Relaxed surfaces of KMo6S10Se2 (P-1)

Miller indices refer to the conventional cell with roughly a = 6.6 Å, b = 8.6 Å, c = 8.4 Å, alpha = 107.4°, beta = 85.3°, gamma = 102.2°. A slab's termination, or an adsorbate's site, needn't be the most stable one. Unless it was free, the lattice is the bulk crystal's, which may come from another functional.

A (001) slab with H added as an adsorbate (1 H, 4 K, 24 Mo, 40 S and 8 Se atoms), relaxed in RPBE with the first 39 atoms held:
77
Lattice="8.7624 0 0 -2.9136 13.0584 0 0 0 32.3607" pbc="T T F"
K 7.524 0.023 6.897
S 5.891 2.003 9.013
S -0.466 4.194 8.988
S 1.971 6.363 8.994
S 4.421 8.535 9.024
S -1.955 10.717 9.005
S 0.508 12.87 9
Se 2.735 3.092 9.242
Se 1.259 9.606 9.252
S 0.282 0.91 9.424
S -1.192 7.432 9.404
S 5.16 5.252 9.452
S 3.68 11.757 9.496
Mo 4.238 1.379 10.637
Mo 0.306 5.763 10.636
Mo 2.779 7.907 10.647
Mo 6.676 3.594 10.664
Mo 5.197 10.093 10.691
Mo -1.161 12.279 10.652
Mo 6.975 0.797 10.811
Mo 0.624 2.988 10.775
Mo 3.053 5.176 10.804
Mo 5.512 7.31 10.808
Mo -0.867 9.477 10.781
Mo 1.552 11.67 10.814
S 2.128 1.303 11.986
S 7.005 5.639 12.042
S 0.661 7.831 11.992
S 5.541 12.172 12.051
Se 4.553 3.458 12.19
Se 3.079 9.983 12.218
S 5.297 0.193 12.445
S 7.754 2.368 12.448
S 1.4 4.55 12.43
S -0.082 11.061 12.442
S 3.853 6.715 12.459
S 6.293 8.87 12.465
K -0.226 6.452 14.931
K -1.683 13.009 14.93
S 0.551 10.57 17.349
S -0.301 1.929 17.382
S 2.03 4.107 17.364
S 4.486 6.306 17.426
S -1.819 8.464 17.4
S 2.989 12.866 17.512
Se 5.26 3.046 17.669
Se 3.799 9.576 17.667
S 2.774 0.812 17.77
S 1.317 7.336 17.763
S -1.11 5.179 17.86
S -2.573 11.695 17.896
Mo 2.78 5.657 19.022
Mo 1.217 12.07 19.031
Mo 6.893 1.438 19.062
Mo 3.075 2.885 19.144
Mo 0.417 3.516 19.065
Mo 5.334 7.901 19.055
Mo 1.64 9.382 19.149
Mo -1.065 10.023 19.08
Mo 0.749 0.726 19.203
Mo 5.559 5.139 19.218
Mo -0.735 7.262 19.195
Mo 4.062 11.664 19.249
S 4.648 1.191 20.201
S 3.181 7.759 20.338
S 0.737 5.569 20.429
S -0.697 12.082 20.493
Se 5.605 9.938 20.638
Se 7.081 3.409 20.654
S 3.889 4.46 20.804
S 2.405 10.969 20.821
S 7.842 0.151 20.868
S 1.511 2.288 20.852
S 6.372 6.674 20.865
S 0.06 8.791 20.857
H 4.704 1.064 21.552
K 2.278 6.452 22.934

A (001) slab with OH added as an adsorbate (1 H, 4 K, 24 Mo, 1 O, 40 S and 8 Se atoms), relaxed in RPBE with the first 39 atoms held:
78
Lattice="8.7624 0 0 -2.9136 13.0584 0 0 0 32.3607" pbc="T T F"
K 7.524 0.023 6.897
S 5.891 2.003 9.013
S -0.466 4.194 8.988
S 1.971 6.363 8.994
S 4.421 8.535 9.024
S -1.955 10.717 9.005
S 0.508 12.87 9
Se 2.735 3.092 9.242
Se 1.259 9.606 9.252
S 0.282 0.91 9.424
S -1.192 7.432 9.404
S 5.16 5.252 9.452
S 3.68 11.757 9.496
Mo 4.238 1.379 10.637
Mo 0.306 5.763 10.636
Mo 2.779 7.907 10.647
Mo 6.676 3.594 10.664
Mo 5.197 10.093 10.691
Mo -1.161 12.279 10.652
Mo 6.975 0.797 10.811
Mo 0.624 2.988 10.775
Mo 3.053 5.176 10.804
Mo 5.512 7.31 10.808
Mo -0.867 9.477 10.781
Mo 1.552 11.67 10.814
S 2.128 1.303 11.986
S 7.005 5.639 12.042
S 0.661 7.831 11.992
S 5.541 12.172 12.051
Se 4.553 3.458 12.19
Se 3.079 9.983 12.218
S 5.297 0.193 12.445
S 7.754 2.368 12.448
S 1.4 4.55 12.43
S -0.082 11.061 12.442
S 3.853 6.715 12.459
S 6.293 8.87 12.465
K -0.226 6.452 14.931
K -1.683 13.009 14.93
S -0.359 1.925 17.437
S 2.039 4.038 17.377
S -1.744 8.478 17.398
S 0.574 10.667 17.402
S 3.033 12.833 17.436
S 4.468 6.325 17.514
Se 5.267 3.035 17.689
Se 3.807 9.579 17.69
S 2.784 0.816 17.793
S 1.347 7.35 17.822
S -1.094 5.175 17.899
S -2.557 11.718 17.894
Mo 6.77 1.337 19.079
Mo 0.416 3.487 19.093
Mo 2.72 5.545 19.057
Mo 5.441 7.963 19.067
Mo -1.03 10.066 19.096
Mo 1.348 12.221 19.061
Mo 0.742 0.73 19.234
Mo 3.119 2.841 19.182
Mo -0.704 7.267 19.213
Mo 1.634 9.445 19.174
Mo 4.098 11.657 19.243
Mo 5.553 5.132 19.25
S 3.207 7.746 20.18
S 4.636 1.216 20.404
S 0.746 5.565 20.477
S -0.689 12.108 20.475
Se 7.07 3.399 20.641
Se 5.622 9.947 20.678
S 3.907 4.428 20.836
S 2.439 11.003 20.839
S 7.835 0.134 20.888
S 1.518 2.279 20.888
S 6.4 6.684 20.876
S 0.065 8.827 20.872
O 3.335 7.658 21.905
H 4.057 8.289 22.11
K 2.124 5.54 23.182

A (001) slab with OH added as an adsorbate (1 H, 4 K, 24 Mo, 1 O, 40 S and 8 Se atoms), relaxed in RPBE with the first 39 atoms held:
78
Lattice="8.7624 0 0 -2.9136 13.0584 0 0 0 32.3607" pbc="T T F"
K 7.524 0.023 6.897
S 5.891 2.003 9.013
S -0.466 4.194 8.988
S 1.971 6.363 8.994
S 4.421 8.535 9.024
S -1.955 10.717 9.005
S 0.508 12.87 9
Se 2.735 3.092 9.242
Se 1.259 9.606 9.252
S 0.282 0.91 9.424
S -1.192 7.432 9.404
S 5.16 5.252 9.452
S 3.68 11.757 9.496
Mo 4.238 1.379 10.637
Mo 0.306 5.763 10.636
Mo 2.779 7.907 10.647
Mo 6.676 3.594 10.664
Mo 5.197 10.093 10.691
Mo -1.161 12.279 10.652
Mo 6.975 0.797 10.811
Mo 0.624 2.988 10.775
Mo 3.053 5.176 10.804
Mo 5.512 7.31 10.808
Mo -0.867 9.477 10.781
Mo 1.552 11.67 10.814
S 2.128 1.303 11.986
S 7.005 5.639 12.042
S 0.661 7.831 11.992
S 5.541 12.172 12.051
Se 4.553 3.458 12.19
Se 3.079 9.983 12.218
S 5.297 0.193 12.445
S 7.754 2.368 12.448
S 1.4 4.55 12.43
S -0.082 11.061 12.442
S 3.853 6.715 12.459
S 6.293 8.87 12.465
K -0.226 6.452 14.931
K -1.683 13.009 14.93
S 2.924 12.793 17.341
S 8.203 1.902 17.382
S 1.856 4.121 17.42
S 4.302 6.262 17.39
S 6.739 8.363 17.384
S 0.362 10.668 17.496
Se 5.05 3.004 17.652
Se 3.588 9.517 17.668
S 2.616 0.852 17.824
S 7.461 5.122 17.814
S 1.151 7.359 17.843
S 6.037 11.652 17.841
Mo 6.565 1.302 19.036
Mo 1.334 12.33 19.024
Mo 0.195 3.452 19.05
Mo 2.667 5.709 19.055
Mo 5.091 7.799 19.055
Mo -1.346 9.869 19.078
Mo 0.491 0.693 19.175
Mo 2.96 2.921 19.183
Mo 5.389 5.098 19.209
Mo -0.954 7.164 19.194
Mo 1.478 9.46 19.203
Mo 3.952 11.628 19.194
S -0.861 12.059 20.214
S 4.463 1.226 20.445
S 0.555 5.524 20.405
S 3.004 7.781 20.408
Se 6.876 3.364 20.606
Se 5.421 9.893 20.647
S 1.306 2.258 20.818
S 3.734 4.471 20.847
S -0.15 8.754 20.842
S 2.292 11.035 20.825
S 7.65 0.11 20.854
S 6.185 6.616 20.878
O -0.705 11.982 21.894
H 0.022 12.605 22.101
K 2.027 6.377 22.952

A (001) slab (4 K, 24 Mo, 40 S and 8 Se atoms), relaxed in RPBE with the first 39 atoms held:
76
Lattice="8.7624 0 0 -2.9136 13.0584 0 0 0 32.3607" pbc="T T F"
K 7.524 0.023 6.897
S 5.891 2.003 9.013
S -0.466 4.194 8.988
S 1.971 6.363 8.994
S 4.421 8.535 9.024
S -1.955 10.717 9.005
S 0.508 12.87 9
Se 2.735 3.092 9.242
Se 1.259 9.606 9.252
S 0.282 0.91 9.424
S -1.192 7.432 9.404
S 5.16 5.252 9.452
S 3.68 11.757 9.496
Mo 4.238 1.379 10.637
Mo 0.306 5.763 10.636
Mo 2.779 7.907 10.647
Mo 6.676 3.594 10.664
Mo 5.197 10.093 10.691
Mo -1.161 12.279 10.652
Mo 6.975 0.797 10.811
Mo 0.624 2.988 10.775
Mo 3.053 5.176 10.804
Mo 5.512 7.31 10.808
Mo -0.867 9.477 10.781
Mo 1.552 11.67 10.814
S 2.128 1.303 11.986
S 7.005 5.639 12.042
S 0.661 7.831 11.992
S 5.541 12.172 12.051
Se 4.553 3.458 12.19
Se 3.079 9.983 12.218
S 5.297 0.193 12.445
S 7.754 2.368 12.448
S 1.4 4.55 12.43
S -0.082 11.061 12.442
S 3.853 6.715 12.459
S 6.293 8.87 12.465
K -0.226 6.452 14.931
K -1.683 13.009 14.93
S -0.403 1.83 17.43
S 2.006 4.012 17.411
S 4.462 6.19 17.415
S -1.837 8.378 17.418
S 0.552 10.568 17.394
S 2.992 12.723 17.401
Se 3.769 9.458 17.643
Se 5.21 2.925 17.67
S 2.757 0.744 17.819
S 1.308 7.27 17.809
S -1.128 5.081 17.872
S -2.576 11.612 17.867
Mo 2.786 5.584 19.049
Mo 5.294 7.77 19.047
Mo 6.706 1.204 19.056
Mo 0.374 3.394 19.083
Mo -1.049 9.963 19.078
Mo 1.334 12.129 19.051
Mo 0.69 0.619 19.224
Mo 3.085 2.789 19.196
Mo 5.524 5.005 19.222
Mo -0.758 7.161 19.208
Mo 1.646 9.346 19.17
Mo 4.065 11.533 19.213
S 4.598 1.127 20.409
S 0.714 5.47 20.436
S 3.164 7.68 20.363
S -0.728 12.004 20.457
Se 7.025 3.288 20.616
Se 5.583 9.832 20.608
S 3.872 4.379 20.845
S 2.426 10.905 20.836
S 7.789 0.02 20.866
S 1.465 2.188 20.872
S 6.34 6.57 20.861
S 0.038 8.724 20.855
K 2.255 6.335 22.964
